Relaxed surfaces of Pr2SeS2 (Pnma)

Miller indices refer to the conventional cell with roughly a = 7.7 Å, b = 4.1 Å, c = 16.0 Å. A slab's termination, or an adsorbate's site, needn't be the most stable one. Unless it was free, the lattice is the bulk crystal's, which may come from another functional.

A (100) slab (16 Pr, 16 S and 8 Se atoms), relaxed in r2SCAN:
40
Lattice="4.1058 0 0 0 16.0381 0 0 0 30.8704" pbc="T T F"
Se 1.026 13.898 7.924
S 3.079 9.187 8.524
S 1.026 4.721 8.812
Pr 1.026 11.209 9.068
Pr 3.079 15.117 9.609
Pr 1.026 7.357 9.678
S 1.026 1.154 10.241
Pr 3.079 3.533 10.303
S 3.079 12.446 10.647
Se 3.079 6.364 11.523
Se 1.026 9.767 11.741
S 3.079 14.995 12.527
S 1.026 3.528 12.611
Pr 1.026 12.771 12.8
Pr 1.026 0.78 13.389
Pr 3.079 8.727 13.553
Pr 3.079 4.697 14.267
S 1.026 6.905 14.445
S 3.079 11.542 14.384
Se 3.079 1.731 15.302
Se 1.026 14.307 15.568
S 3.079 9.133 16.426
S 1.026 4.496 16.487
Pr 1.026 11.341 16.603
Pr 1.026 7.311 17.317
Pr 3.079 15.258 17.481
Pr 3.079 3.267 18.071
S 1.026 1.043 18.343
S 3.079 12.51 18.26
Se 3.079 6.271 19.129
Se 1.026 9.674 19.348
S 1.026 3.592 20.223
Pr 1.026 12.505 20.567
S 3.079 14.884 20.629
Pr 3.079 8.681 21.193
Pr 1.026 0.921 21.261
Pr 3.079 4.829 21.802
S 3.079 11.317 22.058
S 1.026 6.851 22.346
Se 3.079 2.14 22.946

A (111) slab (24 Pr, 24 S and 12 Se atoms), relaxed in r2SCAN:
60
Lattice="8.7403 0 0 1.9287 16.4425 0 0 0 25.7677" pbc="T T F"
S 6.823 8.338 7.554
Se 8.184 15.613 7.847
S 1.659 1.723 7.862
Pr 7.529 5.865 8.516
Se 2.557 10.587 8.58
S 3.619 14.164 8.657
S 4.845 5.21 8.955
Pr 5.444 16.248 9.036
Pr 4.389 8.068 9.099
Pr 9.741 13.49 9.091
Pr 7.984 1.063 9.386
Se 1.606 6.72 9.428
Pr 8.756 9.379 9.455
Pr 2.489 3.61 9.704
S 7.466 11.855 9.809
Se 5.119 1.956 10.412
S 8.285 3.8 10.399
Pr 4.588 12.101 10.376
S 6.712 7.349 10.695
S 1.467 1.122 11.129
S 9.349 15.311 11.289
Se 5.782 14.613 11.518
S 4.036 9.191 11.698
Pr 5.854 4.741 11.797
S 2.276 12.677 11.872
Se 9.14 9.692 12.347
S 2.988 4.31 12.425
Pr 2.201 7.089 12.567
Pr 8.123 12.715 12.561
Pr 3.15 15.303 12.776
Pr 5.59 0.341 12.992
Pr 0.618 2.928 13.207
Pr 6.54 8.555 13.201
S 5.752 11.333 13.342
Se 8.341 5.951 13.421
S 6.465 2.967 13.896
Pr 2.886 10.902 13.97
S 4.705 6.452 14.07
Se 2.958 1.03 14.25
S 8.132 0.332 14.478
S 7.273 14.521 14.639
S 2.028 8.294 15.073
Pr 4.152 3.543 15.392
S 9.196 11.844 15.369
Se 3.621 13.687 15.356
S 1.274 3.789 15.958
Pr 6.251 12.033 16.064
Pr 8.724 6.264 16.313
Se 7.134 8.924 16.34
Pr 9.497 14.58 16.382
Pr 7.74 2.153 16.677
Pr 4.351 7.576 16.669
Pr 5.225 15.838 16.731
S 3.895 10.434 16.812
S 5.121 1.48 17.111
Se 6.183 5.057 17.188
Pr 1.212 9.778 17.251
Se 0.557 0.03 17.921
S 7.081 13.92 17.906
S 1.917 7.306 18.214
